Relaxed crystal structures

ScTiSb (P4/nmm), relaxed in r2SCAN:
{"group": "P4/nmm", "origin": 2, "cell": {"a": 4.059, "c": 7.641}, "sites": [["Ti", "2a", 0.75, 0.25, 0], ["Sc", "2c", 0.25, 0.25, 0.652], ["Sb", "2c", 0.25, 0.25, 0.2657]]}

Sc4C2SbH2 (P63/mmc), relaxed in r2SCAN:
{"group": "P6_3/mmc", "cell": {"a": 3.38, "c": 25.408}, "sites": [["Sc", "4f", "1/3", "2/3", 0.0583], ["Sc", "4f", "2/3", "1/3", 0.1542], ["Sb", "2c", "1/3", "2/3", 0.25], ["C", "4e", 0, 0, 0.109], ["H", "4f", "2/3", "1/3", 0.0246]]}

Sc4C2SbF2 (P63/mmc), relaxed in r2SCAN:
{"group": "P6_3/mmc", "cell": {"a": 3.375, "c": 26.746}, "sites": [["Sc", "4f", "1/3", "2/3", 0.0699], ["Sc", "4f", "2/3", "1/3", 0.1615], ["Sb", "2c", "1/3", "2/3", 0.25], ["C", "4e", 0, 0, 0.1173], ["F", "4f", "2/3", "1/3", 0.0306]]}

Sc4C2SbHF (P63mc), relaxed in r2SCAN:
{"group": "P6_3mc", "cell": {"a": 3.385, "c": 26.018}, "sites": [["Sc", "2b", "1/3", "2/3", 0.0644], ["Sc", "2b", "2/3", "1/3", 0.1585], ["Sc", "2b", "2/3", "1/3", 0.3408], ["Sc", "2b", "1/3", "2/3", 0.4344], ["Sb", "2b", "1/3", "2/3", 0.2504], ["C", "2a", 0, 0, 0.1139], ["C", "2a", 0, 0, 0.3871], ["H", "2b", "2/3", "1/3", 0.0336], ["F", "2b", "2/3", "1/3", 0.4773]]}

Sc3ZrC2SbHF (P63mc), relaxed in r2SCAN:
{"group": "P6_3mc", "cell": {"a": 3.386, "c": 26.021}, "sites": [["Sc", "2b", "1/3", "2/3", 0.0644], ["Zr", "2b", "2/3", "1/3", 0.1611], ["Sc", "2b", "2/3", "1/3", 0.341], ["Sc", "2b", "1/3", "2/3", 0.4345], ["Sb", "2b", "1/3", "2/3", 0.2501], ["C", "2a", 0, 0, 0.1151], ["C", "2a", 0, 0, 0.3866], ["H", "2b", "2/3", "1/3", 0.0333], ["F", "2b", "2/3", "1/3", 0.4762]]}

Sc6C3Sb2HF (P3m1), relaxed in r2SCAN:
{"group": "P3m1", "cell": {"a": 3.401, "c": 20.069}, "sites": [["H", "1c", "2/3", "1/3", 0.0435], ["Sc", "1b", "1/3", "2/3", 0.0837], ["C", "1a", 0, 0, 0.1476], ["Sc", "1c", "2/3", "1/3", 0.2054], ["Sb", "1b", "1/3", "2/3", 0.3241], ["Sc", "1c", "2/3", "1/3", 0.4416], ["C", "1a", 0, 0, 0.5015], ["Sc", "1b", "1/3", "2/3", 0.5611], ["Sb", "1c", "2/3", "1/3", 0.6785], ["Sc", "1b", "1/3", "2/3", 0.7952], ["C", "1a", 0, 0, 0.8551], ["Sc", "1c", "2/3", "1/3", 0.9164], ["F", "1b", "1/3", "2/3", 0.9713]]}

Sc4ZrC3SbHF (P63mc), relaxed in r2SCAN:
{"group": "P6_3mc", "cell": {"a": 3.369, "c": 31.562}, "sites": [["H", "2a", 0, 0, 0.0276], ["Sc", "2b", "1/3", "2/3", 0.0553], ["C", "2b", "2/3", "1/3", 0.0948], ["Zr", "2a", 0, 0, 0.1372], ["C", "2b", "1/3", "2/3", 0.1826], ["Sc", "2b", "2/3", "1/3", 0.2184], ["Sb", "2a", 0, 0, 0.2953], ["Sc", "2b", "2/3", "1/3", 0.3706], ["C", "2b", "1/3", "2/3", 0.4084], ["Sc", "2a", 0, 0, 0.4484], ["F", "2b", "2/3", "1/3", 0.4816]]}

YSc5ZrC4Sb2HF (R3m), relaxed in r2SCAN:
{"group": "R3m", "cell": {"a": 3.418, "c": 69.282}, "sites": [["Sc", "3a", 0, 0, 0.3578], ["Sc", "3a", 0, 0, 0.7648], ["Sc", "3a", 0, 0, 0.2067], ["Sc", "3a", 0, 0, 0.2752], ["Sc", "3a", 0, 0, 0.9771], ["Y", "3a", 0, 0, 0.8363], ["Zr", "3a", 0, 0, 0.0615], ["C", "3a", 0, 0, 0.7088], ["C", "3a", 0, 0, 0.4152], ["C", "3a", 0, 0, 0.5232], ["C", "3a", 0, 0, 0.6255], ["Sb", "3a", 0, 0, 0.1328], ["Sb", "3a", 0, 0, 0.9078], ["H", "3a", 0, 0, 0.0115], ["F", "3a", 0, 0, 0.3248]]}

Sc4C2SbHF (R3m), relaxed in r2SCAN:
{"group": "R3m", "cell": {"a": 3.386, "c": 39.107}, "sites": [["Sc", "3a", 0, 0, 0.7096], ["Sc", "3a", 0, 0, 0.1055], ["Sc", "3a", 0, 0, 0.5609], ["Sc", "3a", 0, 0, 0.9564], ["C", "3a", 0, 0, 0.4092], ["C", "3a", 0, 0, 0.2583], ["Sb", "3a", 0, 0, 0.8337], ["H", "3a", 0, 0, 0.0224], ["F", "3a", 0, 0, 0.6516]]}

Sc10C5Sb4HF (P3m1), relaxed in r2SCAN:
{"group": "P3m1", "cell": {"a": 3.407, "c": 34.297}, "sites": [["H", "1c", "2/3", "1/3", 0.0252], ["Sc", "1b", "1/3", "2/3", 0.0488], ["C", "1a", 0, 0, 0.0861], ["Sc", "1c", "2/3", "1/3", 0.1199], ["Sb", "1b", "1/3", "2/3", 0.1893], ["Sc", "1c", "2/3", "1/3", 0.2581], ["C", "1a", 0, 0, 0.2931], ["Sc", "1b", "1/3", "2/3", 0.328], ["Sb", "1c", "2/3", "1/3", 0.3969], ["Sc", "1b", "1/3", "2/3", 0.4658], ["C", "1a", 0, 0, 0.5007], ["Sc", "1c", "2/3", "1/3", 0.5356], ["Sb", "1b", "1/3", "2/3", 0.6045], ["Sc", "1c", "2/3", "1/3", 0.6732], ["C", "1a", 0, 0, 0.7082], ["Sc", "1b", "1/3", "2/3", 0.743], ["Sb", "1c", "2/3", "1/3", 0.8119], ["Sc", "1b", "1/3", "2/3", 0.8804], ["C", "1a", 0, 0, 0.9153], ["Sc", "1c", "2/3", "1/3", 0.9512], ["F", "1b", "1/3", "2/3", 0.9831]]}

Sc4HC2SbO (P63mc), relaxed in r2SCAN:
{"group": "P6_3mc", "cell": {"a": 3.373, "c": 26.24}, "sites": [["Sc", "2b", "1/3", "2/3", 0.0656], ["Sc", "2b", "2/3", "1/3", 0.1593], ["Sc", "2b", "2/3", "1/3", 0.3577], ["Sc", "2b", "1/3", "2/3", 0.4542], ["Sb", "2b", "1/3", "2/3", 0.2582], ["C", "2a", 0, 0, 0.1191], ["C", "2a", 0, 0, 0.3965], ["H", "2b", "2/3", "1/3", 0.0444], ["O", "2b", "2/3", "1/3", 0.4865]]}

Sc10C5Sb4HF (P-3m1), relaxed in r2SCAN:
{"group": "P-3m1", "cell": {"a": 3.404, "c": 68.629}, "sites": [["H", "2d", "2/3", "1/3", 0.0091], ["Sc", "2d", "1/3", "2/3", 0.0215], ["C", "2c", 0, 0, 0.0402], ["Sc", "2d", "2/3", "1/3", 0.0569], ["Sb", "2d", "1/3", "2/3", 0.0921], ["Sc", "2d", "2/3", "1/3", 0.1267], ["C", "2c", 0, 0, 0.1441], ["Sc", "2d", "1/3", "2/3", 0.1615], ["Sb", "2d", "2/3", "1/3", 0.1961], ["Sc", "2d", "1/3", "2/3", 0.2306], ["C", "2c", 0, 0, 0.248], ["Sc", "2d", "2/3", "1/3", 0.2655], ["Sb", "2d", "1/3", "2/3", 0.2999], ["Sc", "2d", "2/3", "1/3", 0.3344], ["C", "2c", 0, 0, 0.3518], ["Sc", "2d", "1/3", "2/3", 0.3693], ["Sb", "2d", "2/3", "1/3", 0.4036], ["Sc", "2d", "1/3", "2/3", 0.438], ["C", "2c", 0, 0, 0.4552], ["Sc", "2d", "2/3", "1/3", 0.4736], ["F", "2d", "1/3", "2/3", 0.4886]]}

Sc10C5Sb4HF (P3m1), relaxed in r2SCAN:
{"group": "P3m1", "cell": {"a": 3.42, "c": 34.741}, "sites": [["Sc", "1b", "1/3", "2/3", 0], ["C", "1a", 0, 0, 0.0366], ["Sc", "1c", "2/3", "1/3", 0.0678], ["F", "1b", "1/3", "2/3", 0.1125], ["Sc", "1a", 0, 0, 0.1569], ["C", "1c", "2/3", "1/3", 0.1883], ["Sc", "1b", "1/3", "2/3", 0.2246], ["Sb", "1a", 0, 0, 0.2917], ["Sc", "1c", "2/3", "1/3", 0.3606], ["C", "1b", "1/3", "2/3", 0.3884], ["C", "1b", "1/3", "2/3", 0.4267], ["Sc", "1a", 0, 0, 0.4556], ["Sb", "1c", "2/3", "1/3", 0.5237], ["Sc", "1b", "1/3", "2/3", 0.5922], ["C", "1a", 0, 0, 0.6264], ["Sc", "1c", "2/3", "1/3", 0.661], ["Sb", "1b", "1/3", "2/3", 0.7291], ["Sc", "1c", "2/3", "1/3", 0.7959], ["H", "1a", 0, 0, 0.8308], ["Sc", "1b", "1/3", "2/3", 0.8661], ["Sb", "1c", "2/3", "1/3", 0.9332]]}
